Relaxed point defects in MgB7 (Imma)

Each is one defect in a periodic cell, named by the atoms that it adds and removes. Nearby atoms may have rearranged, and its site needn't be the most stable one. Unless it was free, the lattice is the bulk crystal's, which may come from another functional.

Cr in place of one B atom (B111CrMg16, charge +4, atomic moments summing to 0.9 μB), loosely relaxed in r2SCAN:
128
Lattice="-5.9572 0 -8.1004 -5.9572 0 8.1004 0 10.4365 0" pbc="T T T"
B -5.954 6.931 -7.899
B -5.954 8.675 -7.907
B -5.954 0.865 -6.841
B -5.954 4.317 -6.755
B -6.9 5.845 -6.797
B -5.008 5.845 -6.797
B -6.913 9.77 -6.798
Mg -7.401 2.559 -5.992
Mg -4.507 2.559 -5.991
Mg -5.955 7.538 -5.216
Cr -5.954 0.126 -4.969
B -5.954 4.083 -5.038
B -7.508 4.404 -4.398
B -4.4 4.404 -4.397
B -7.645 0.858 -4.33
B -4.263 0.857 -4.33
B -9.005 1.774 -3.819
B -2.903 1.774 -3.819
B -8.954 3.499 -3.846
B -2.954 3.499 -3.846
B -7.468 6.036 -3.687
B -4.44 6.036 -3.686
B -7.502 9.645 -3.669
B -4.406 9.645 -3.669
B -5.954 8.996 -3.162
B -5.954 6.679 -3.118
Mg -5.965 2.621 -2.896
B -9.906 0.683 -2.722
B -8.075 0.701 -2.666
B -3.833 0.701 -2.666
B -2.002 0.683 -2.722
B -9.864 4.57 -2.734
B -8.01 4.565 -2.718
B -3.898 4.565 -2.717
B -2.045 4.57 -2.734
B -8.937 6.092 -2.625
B -2.971 6.093 -2.625
B -8.962 9.586 -2.608
B -2.946 9.586 -2.608
Mg -10.429 7.812 -2.017
Mg -7.432 7.826 -2.007
Mg -4.476 7.826 -2.008
B -5.954 6.085 -1.415
B -5.954 9.611 -1.439
B -6.892 0.685 -1.314
B -5.016 0.685 -1.314
B -6.885 4.559 -1.32
B -5.023 4.559 -1.32
Mg -8.938 2.708 -1.096
Mg -2.989 2.709 -1.096
B -8.933 6.697 -0.941
B -2.975 6.697 -0.94
B -8.927 8.952 -0.926
B -2.981 8.951 -0.926
B -10.437 6.021 -0.378
B -7.426 6.033 -0.365
B -4.482 6.033 -0.365
B -1.471 6.021 -0.378
B -10.434 9.622 -0.384
B -7.425 9.632 -0.371
B -4.483 9.632 -0.37
B -1.474 9.622 -0.384
B -5.954 1.752 -0.193
B -5.954 3.49 -0.198
B -5.954 6.961 0.196
B -5.954 8.706 0.189
B -10.412 0.845 0.304
B -1.497 0.845 0.304
B -10.431 4.379 0.344
B -1.477 4.379 0.344
B -7.427 0.822 0.368
B -4.482 0.821 0.368
B -7.43 4.404 0.366
B -4.478 4.404 0.366
B -8.941 1.518 0.937
B -2.967 1.519 0.937
B -8.95 3.709 0.953
B -2.958 3.709 0.953
Mg -8.773 7.753 1.09
Mg -3.137 7.753 1.09
B -6.883 5.887 1.317
B -5.025 5.887 1.317
B -10.952 9.77 1.302
B -6.88 9.774 1.315
B -5.028 9.774 1.315
B -5.954 0.871 1.43
B -5.954 4.368 1.423
Mg -7.414 2.634 1.999
Mg -4.494 2.634 2
B -8.868 0.896 2.617
B -3.04 0.896 2.617
B -8.924 4.35 2.611
B -2.984 4.35 2.611
B -9.852 5.871 2.716
B -7.998 5.887 2.726
B -3.91 5.887 2.726
B -2.056 5.871 2.716
B -9.81 9.801 2.718
B -7.975 9.78 2.725
B -3.933 9.78 2.725
B -2.098 9.801 2.718
Mg -5.956 7.773 2.943
B -5.954 1.495 3.11
B -5.954 3.76 3.113
B -7.428 0.834 3.686
B -4.481 0.834 3.686
B -7.456 4.417 3.681
B -4.453 4.417 3.681
B -8.934 6.96 3.835
B -2.974 6.96 3.835
B -8.919 8.701 3.834
B -2.989 8.701 3.834
B -7.461 6.044 4.409
B -4.446 6.044 4.409
B -7.458 9.621 4.413
B -4.45 9.621 4.413
B -5.954 6.704 4.983
B -5.954 8.946 4.98
Mg -5.962 2.656 5.134
Mg -7.437 7.812 6.084
B -6.872 0.673 6.749
B -5.036 0.673 6.749
B -5.954 6.071 6.67
B -5.954 9.568 6.678
B -6.889 4.551 6.764
B -5.019 4.551 6.764
B -5.954 1.752 7.842
B -5.954 3.475 7.86
